Relaxed structures: Im-3m Li(110) on P42/mnm Ti2N(111)

15 cells of Li(110) on 4 of Ti2N(111), with [1-1-3] along [01-1]; the film is strained by +1.5% and −0.8% in the plane and +0.1% along its normal. The learned potential PET-MAD placed the film on the substrate, for up to three pairs of terminations. DFT then relaxed up to 6 Å on each side of the interface, with the rest of the substrate held and the rest of the film rigid, and the same atoms of each slab alone.

The interface (Li75N48Ti96), relaxed in r2SCAN+rVV10:
219
Lattice="5.7861 0 0 -0.5339 22.2646 0 0 0 38.4" pbc="T T F"
Ti 5.054 0.558 7.531
N 3.424 1.782 7.478
Ti 3.474 6.124 7.531
N 1.844 7.348 7.478
Ti 1.894 11.69 7.531
N 0.264 12.914 7.478
Ti 0.314 17.257 7.531
N 4.47 18.48 7.478
Ti 2.204 0.171 7.729
Ti 4.633 3.404 7.722
Ti 0.624 5.737 7.729
Ti 3.053 8.97 7.722
Ti 4.83 11.303 7.729
Ti 1.473 14.536 7.722
Ti 3.25 16.869 7.729
Ti -0.107 20.102 7.722
Ti 1.792 3.01 7.858
Ti 0.212 8.577 7.858
Ti 4.419 14.143 7.858
Ti 2.839 19.709 7.858
N 4.751 5.155 8.767
N 3.171 10.721 8.767
N 1.591 16.288 8.767
N 0.011 21.854 8.767
Ti 3.492 1.736 9.71
Ti 1.912 7.303 9.71
Ti 0.332 12.869 9.71
Ti 4.538 18.435 9.71
Ti 0.593 1.324 9.902
N 1.827 2.99 9.891
Ti 3.09 4.635 9.898
Ti 4.799 6.89 9.902
N 0.247 8.556 9.891
Ti 1.51 10.201 9.898
Ti 3.219 12.457 9.902
N 4.453 14.122 9.891
Ti -0.07 15.768 9.898
Ti 1.639 18.023 9.902
N 2.873 19.688 9.891
Ti 4.136 21.334 9.898
Ti 0.197 4.22 10.114
Ti 4.403 9.786 10.114
Ti 2.823 15.352 10.114
Ti 1.243 20.919 10.114
N 4.739 0.792 11.054
N 3.159 6.358 11.054
N 1.579 11.925 11.054
N -0.001 17.491 11.054
Ti 1.914 2.926 11.963
Ti 0.334 8.492 11.963
Ti 4.54 14.059 11.963
Ti 2.961 19.625 11.963
Ti 3.094 0.255 12.18
Ti 4.806 2.52 12.18
N 0.267 4.17 12.18
Ti 1.514 5.822 12.18
Ti 3.225 8.086 12.18
N 4.473 9.737 12.18
Ti -0.066 11.388 12.18
Ti 1.645 13.652 12.18
N 2.893 15.303 12.18
Ti 4.141 16.954 12.18
Ti 0.065 19.218 12.18
N 1.313 20.869 12.18
Ti 4.407 5.414 12.393
Ti 2.828 10.98 12.393
Ti 1.248 16.546 12.393
Ti -0.332 22.112 12.393
N 3.16 1.984 13.322
N 1.58 7.551 13.322
N 0 13.117 13.322
N 4.206 18.683 13.322
Ti 0.332 4.121 14.252
Ti 4.538 9.687 14.252
Ti 2.958 15.253 14.252
Ti 1.379 20.82 14.252
Ti 1.514 1.449 14.465
Ti 3.225 3.714 14.465
N 4.473 5.364 14.465
Ti -0.066 7.015 14.465
Ti 1.645 9.28 14.465
N 2.893 10.931 14.465
Ti 4.141 12.582 14.465
Ti 0.065 14.846 14.465
N 1.313 16.497 14.465
Ti 2.561 18.148 14.465
Ti 4.272 20.412 14.465
N -0.267 22.063 14.465
Ti 4.402 1.045 14.685
Ti 2.824 6.613 14.684
Ti 1.244 12.177 14.678
Ti -0.338 17.745 14.681
N 1.581 3.18 15.601
N 0.002 8.744 15.598
N 4.203 14.315 15.588
N 2.624 19.876 15.601
Ti 4.537 5.327 16.525
Ti 2.955 10.89 16.52
Ti 1.366 16.451 16.523
Ti -0.208 22.02 16.526
Ti 2.556 13.78 16.746
N 4.473 0.99 16.761
Ti 5.714 2.654 16.763
Ti 1.642 4.91 16.768
N 2.898 6.561 16.762
Ti 4.135 8.224 16.758
Ti 0.062 10.477 16.753
N 1.316 12.124 16.753
Ti 4.258 16.044 16.753
N -0.269 17.688 16.758
Ti 0.97 19.346 16.762
Ti 2.681 21.603 16.771
Ti 5.453 13.373 16.924
Ti 2.817 2.236 16.958
Ti 1.244 7.809 16.956
Ti 3.858 18.929 16.957
N -0.02 4.391 17.892
N 4.188 9.965 17.881
N 2.603 15.512 17.877
N 1.017 21.08 17.895
Ti 4.536 0.955 18.829
Ti 2.968 6.535 18.831
Ti 1.39 12.101 18.818
Ti -0.221 17.622 18.828
Ti 1.621 0.528 19.001
Ti 4.123 3.865 18.987
Ti 0.057 6.106 18.995
Ti 2.542 9.444 18.985
Ti 4.268 11.681 18.983
Ti 0.978 14.964 18.98
Ti 2.659 17.222 18.992
Ti 5.155 20.547 18.985
N 2.875 2.193 19.134
Ti 1.27 3.4 19.1
N 1.303 7.774 19.13
Ti 5.479 8.981 19.084
N -0.278 13.329 19.082
Ti 3.904 14.531 19.072
N 3.914 18.88 19.131
Ti 2.301 20.081 19.103
N 5.749 0.008 20.083
N 4.198 5.592 20.082
N 2.64 11.202 20.09
N 0.983 16.664 20.091
Li 3.005 2.148 21.141
Li 1.456 7.759 21.136
Li 4 18.805 21.139
Li 2.635 5.085 21.235
Li 1.075 10.712 21.225
Li 2.752 12.839 21.239
Li 5.18 16.105 21.218
Li 3.629 21.756 21.219
Li 0.101 1.617 21.276
Li 4.336 7.204 21.261
Li 1.088 18.289 21.267
Li 5.409 4.634 21.412
Li 3.833 10.182 21.398
Li 2.218 15.801 21.396
Li 0.599 21.307 21.416
Li 0.115 12.999 23.399
Li 2.291 20.268 23.516
Li 1.491 3.677 23.572
Li 2.171 0.86 23.724
Li 4.554 2.597 23.731
Li 0.901 6.614 23.718
Li 3.373 8.327 23.739
Li 0.365 9.623 23.741
Li -0.454 19.146 23.746
Li 3.017 14.451 23.796
Li 2.821 17.466 23.768
Li 3.97 5.441 23.921
Li -0.008 16.15 23.948
Li 4.694 22.022 23.926
Li 3.123 11.375 23.95
Li 3.599 0.325 26.244
Li 0.477 1.809 26.244
Li 3.142 3.294 26.244
Li 0.021 4.778 26.244
Li 2.685 6.262 26.244
Li 5.35 7.747 26.244
Li 2.228 9.231 26.244
Li 4.893 10.715 26.244
Li 1.771 12.2 26.244
Li 4.436 13.684 26.244
Li 1.314 15.168 26.244
Li 3.979 16.652 26.244
Li 0.857 18.137 26.244
Li 3.522 19.621 26.244
Li 0.4 21.105 26.244
Li 2.034 1.061 28.663
Li 4.698 2.546 28.663
Li 1.577 4.03 28.663
Li 4.241 5.514 28.663
Li 1.12 6.999 28.663
Li 3.785 8.483 28.663
Li 0.663 9.967 28.663
Li 3.328 11.452 28.663
Li 0.206 12.936 28.663
Li 2.871 14.42 28.663
Li -0.251 15.905 28.663
Li 2.414 17.389 28.663
Li 5.078 18.873 28.663
Li 1.957 20.357 28.663
Li 4.622 21.842 28.663
Li 3.59 0.326 31.027
Li 0.469 1.81 31.027
Li 3.133 3.295 31.027
Li 0.012 4.779 31.027
Li 2.676 6.263 31.027
Li 5.341 7.747 31.027
Li 2.219 9.232 31.027
Li 4.884 10.716 31.027
Li 1.762 12.2 31.027
Li 4.427 13.685 31.027
Li 1.306 15.169 31.027
Li 3.97 16.653 31.027
Li 0.849 18.138 31.027
Li 3.513 19.622 31.027
Li 0.392 21.106 31.027

The strained slab of Im-3m Li(110) alone (Li75), relaxed in r2SCAN+rVV10:
75
Lattice="5.7861 0 0 -0.5339 22.2646 0 0 0 23.04" pbc="T T F"
Li 3.588 0.335 6.747
Li 0.459 1.831 6.735
Li 3.144 3.323 6.744
Li 0.036 4.802 6.743
Li 2.693 6.292 6.744
Li 5.355 7.767 6.745
Li 2.229 9.249 6.739
Li 4.903 10.742 6.745
Li 1.807 12.235 6.735
Li 4.491 13.728 6.741
Li 3.54 19.647 6.73
Li 0.403 21.134 6.732
Li 1.377 15.22 6.753
Li 4.055 16.704 6.752
Li 0.926 18.192 6.752
Li 2.047 1.113 9.103
Li 4.721 2.588 9.113
Li 1.594 4.076 9.115
Li 4.273 5.558 9.11
Li 1.154 7.04 9.113
Li 3.813 8.526 9.11
Li 0.691 10.016 9.112
Li 3.355 11.486 9.116
Li 0.249 12.967 9.112
Li 2.912 14.437 9.115
Li -0.224 15.928 9.115
Li 2.438 17.41 9.124
Li 5.101 18.916 9.101
Li 1.984 20.394 9.105
Li 4.648 21.883 9.107
Li 3.641 0.391 11.526
Li 0.52 1.875 11.526
Li 3.184 3.36 11.526
Li 0.063 4.844 11.526
Li 2.728 6.328 11.526
Li 5.392 7.813 11.526
Li 2.271 9.297 11.526
Li 4.935 10.781 11.526
Li 1.814 12.265 11.526
Li 4.478 13.75 11.526
Li 1.357 15.234 11.526
Li 4.021 16.718 11.526
Li 0.9 18.203 11.526
Li 3.564 19.687 11.526
Li 0.443 21.171 11.526
Li 2.076 1.127 13.945
Li 4.741 2.612 13.945
Li 1.619 4.096 13.945
Li 4.284 5.58 13.945
Li 1.162 7.064 13.945
Li 3.827 8.549 13.945
Li 0.706 10.033 13.945
Li 3.37 11.518 13.945
Li 0.249 13.002 13.945
Li 2.913 14.486 13.945
Li -0.208 15.97 13.945
Li 2.456 17.455 13.945
Li 5.121 18.939 13.945
Li 1.999 20.423 13.945
Li 4.664 21.908 13.945
Li 3.632 0.392 16.31
Li 0.511 1.876 16.31
Li 3.176 3.36 16.31
Li 0.054 4.845 16.31
Li 2.719 6.329 16.31
Li 5.383 7.813 16.31
Li 2.262 9.298 16.31
Li 4.926 10.782 16.31
Li 1.805 12.266 16.31
Li 4.469 13.751 16.31
Li 1.348 15.235 16.31
Li 4.013 16.719 16.31
Li 0.891 18.203 16.31
Li 3.556 19.688 16.31
Li 0.434 21.172 16.31

The interface (Li75N48Ti96), relaxed in r2SCAN+rVV10:
219
Lattice="5.7861 0 0 -0.5339 22.2646 0 0 0 38.4" pbc="T T F"
N 0.509 3.985 7.098
N 4.715 9.551 7.098
N 3.135 15.118 7.098
N 1.555 20.684 7.098
N 3.46 1.754 7.815
N 1.88 7.32 7.815
N 0.3 12.886 7.815
N 4.506 18.452 7.815
Ti 5.033 0.563 7.898
Ti 3.453 6.129 7.898
Ti 1.873 11.695 7.898
Ti 0.293 17.261 7.898
Ti 2.226 0.092 8.034
Ti 4.722 3.398 8.035
Ti 0.646 5.658 8.034
Ti 3.142 8.964 8.035
Ti 4.852 11.224 8.034
Ti 1.562 14.53 8.035
Ti 3.272 16.791 8.034
Ti -0.018 20.097 8.035
Ti 1.82 2.997 8.111
Ti 0.24 8.563 8.111
Ti 4.446 14.129 8.111
Ti 2.866 19.695 8.111
N 4.766 5.144 9.102
N 3.186 10.71 9.102
N 1.606 16.276 9.102
N 0.026 21.842 9.102
Ti 3.495 1.73 10.028
Ti 1.915 7.296 10.028
Ti 0.335 12.862 10.028
Ti 4.542 18.428 10.028
Ti 0.589 1.338 10.214
N 1.834 2.984 10.196
Ti 3.078 4.633 10.213
Ti 4.795 6.904 10.214
N 0.254 8.55 10.196
Ti 1.498 10.199 10.213
Ti 3.215 12.47 10.214
N 4.46 14.116 10.196
Ti -0.082 15.765 10.213
Ti 1.635 18.036 10.214
N 2.88 19.683 10.196
Ti 4.124 21.331 10.213
Ti 0.202 4.221 10.483
Ti 4.408 9.787 10.483
Ti 2.828 15.353 10.483
Ti 1.248 20.919 10.483
N 4.741 0.792 11.379
N 3.161 6.358 11.379
N 1.581 11.924 11.379
N 0.001 17.49 11.379
Ti 1.912 2.927 12.296
Ti 0.332 8.493 12.296
Ti 4.538 14.059 12.296
Ti 2.958 19.626 12.296
Ti 3.094 0.255 12.508
Ti 4.806 2.52 12.508
N 0.267 4.17 12.508
Ti 1.514 5.822 12.508
Ti 3.225 8.086 12.508
N 4.473 9.737 12.508
Ti -0.066 11.388 12.508
Ti 1.645 13.652 12.508
N 2.893 15.303 12.508
Ti 4.141 16.954 12.508
Ti 0.065 19.218 12.508
N 1.313 20.869 12.508
Ti 4.407 5.414 12.721
Ti 2.828 10.98 12.721
Ti 1.248 16.546 12.721
Ti -0.332 22.112 12.721
N 3.16 1.984 13.651
N 1.58 7.551 13.651
N 0 13.117 13.651
N 4.206 18.683 13.651
Ti 0.332 4.121 14.58
Ti 4.538 9.687 14.58
Ti 2.958 15.253 14.58
Ti 1.379 20.82 14.58
Ti 1.519 1.448 14.776
Ti 3.232 3.702 14.784
N 4.473 5.364 14.784
Ti -0.057 7.012 14.777
Ti 1.65 9.269 14.779
N 2.889 10.929 14.78
Ti 4.142 12.578 14.773
Ti 0.068 14.834 14.784
N 1.308 16.496 14.782
Ti 2.561 18.146 14.773
Ti 4.277 20.399 14.786
N -0.269 22.063 14.784
Ti 4.408 1.036 15.002
Ti 2.831 6.602 15.001
Ti 1.244 12.166 14.995
Ti -0.338 17.73 15
N 1.588 3.174 15.918
N 0.009 8.734 15.912
N 4.203 14.303 15.916
N 2.628 19.871 15.917
Ti 4.555 5.321 16.863
Ti 2.951 10.876 16.854
Ti 1.382 16.458 16.859
Ti -0.188 22.026 16.862
N 4.489 0.981 17.057
Ti 5.708 2.659 17.074
Ti 1.645 4.906 17.091
N 2.914 6.546 17.057
Ti 4.136 8.216 17.072
Ti 0.052 10.472 17.07
N 1.314 12.109 17.051
Ti 2.531 13.78 17.067
Ti 4.259 16.032 17.091
N -0.262 17.678 17.055
Ti 0.954 19.354 17.065
Ti 2.688 21.597 17.096
Ti 2.816 2.224 17.283
Ti 1.248 7.804 17.283
Ti 5.424 13.356 17.273
Ti 3.847 18.915 17.28
N 0.005 4.375 18.211
N 4.204 9.933 18.188
N 2.598 15.486 18.201
N 1.035 21.059 18.208
Ti 4.541 0.971 19.082
Ti 2.968 6.533 19.081
Ti 1.334 12.09 19.074
Ti -0.216 17.672 19.081
Ti 4.123 3.803 19.24
Ti 4.292 11.667 19.23
Ti 0.901 14.943 19.222
Ti 5.135 20.503 19.224
Ti 1.719 0.516 19.285
Ti 0.143 6.11 19.283
Ti 2.579 9.369 19.262
Ti 2.75 17.203 19.281
Ti 5.489 8.977 19.427
Ti 3.824 14.491 19.449
N 2.892 2.179 19.492
Ti 1.25 3.379 19.459
N 1.335 7.766 19.503
N -0.309 13.305 19.493
N 3.915 18.87 19.489
Ti 2.263 20.049 19.458
Li 3.094 2.183 21.488
Li 1.561 7.878 21.51
Li -0.313 13.164 21.501
Li 4.066 18.869 21.486
Li 2.49 5.048 21.719
Li 4.469 7.133 21.721
Li 2.366 11.335 21.712
Li 3.373 21.705 21.741
Li 0.263 1.406 21.768
Li 4.75 16.118 21.754
Li 1.258 17.885 21.757
Li 5.481 4.344 21.853
Li 5.024 10.196 21.925
Li 2.058 15.029 21.852
Li 0.618 20.878 21.859
Li 3.437 13.864 24.032
Li 2.278 0.531 24.137
Li 1.705 3.402 24.111
Li 1.174 6.448 24.128
Li 2.361 19.821 24.099
Li 4.75 2.163 24.199
Li 3.899 8.085 24.227
Li 0.975 9.47 24.168
Li 0.625 12.521 24.218
Li 2.889 16.924 24.178
Li -0.383 18.547 24.191
Li 4.237 5.095 24.311
Li 0.184 15.516 24.253
Li 4.849 21.485 24.298
Li 3.686 11.03 24.412
Li 0.76 1.392 26.68
Li 3.425 2.877 26.68
Li 0.303 4.361 26.68
Li 2.968 5.845 26.68
Li -0.154 7.33 26.68
Li 2.511 8.814 26.68
Li 5.175 10.298 26.68
Li 2.054 11.783 26.68
Li 4.718 13.267 26.68
Li 1.597 14.751 26.68
Li 4.262 16.235 26.68
Li 1.14 17.72 26.68
Li 3.805 19.204 26.68
Li 0.683 20.688 26.68
Li 3.348 22.173 26.68
Li 2.317 0.644 29.099
Li 4.981 2.129 29.099
Li 1.86 3.613 29.099
Li 4.524 5.097 29.099
Li 1.403 6.582 29.099
Li 4.067 8.066 29.099
Li 0.946 9.55 29.099
Li 3.61 11.034 29.099
Li 0.489 12.519 29.099
Li 3.153 14.003 29.099
Li 0.032 15.487 29.099
Li 2.697 16.972 29.099
Li -0.425 18.456 29.099
Li 2.24 19.94 29.099
Li 4.904 21.425 29.099
Li 0.751 1.393 31.463
Li 3.416 2.877 31.463
Li 0.294 4.362 31.463
Li 2.959 5.846 31.463
Li -0.163 7.33 31.463
Li 2.502 8.815 31.463
Li 5.167 10.299 31.463
Li 2.045 11.783 31.463
Li 4.71 13.268 31.463
Li 1.588 14.752 31.463
Li 4.253 16.236 31.463
Li 1.131 17.721 31.463
Li 3.796 19.205 31.463
Li 0.674 20.689 31.463
Li 3.339 22.174 31.463
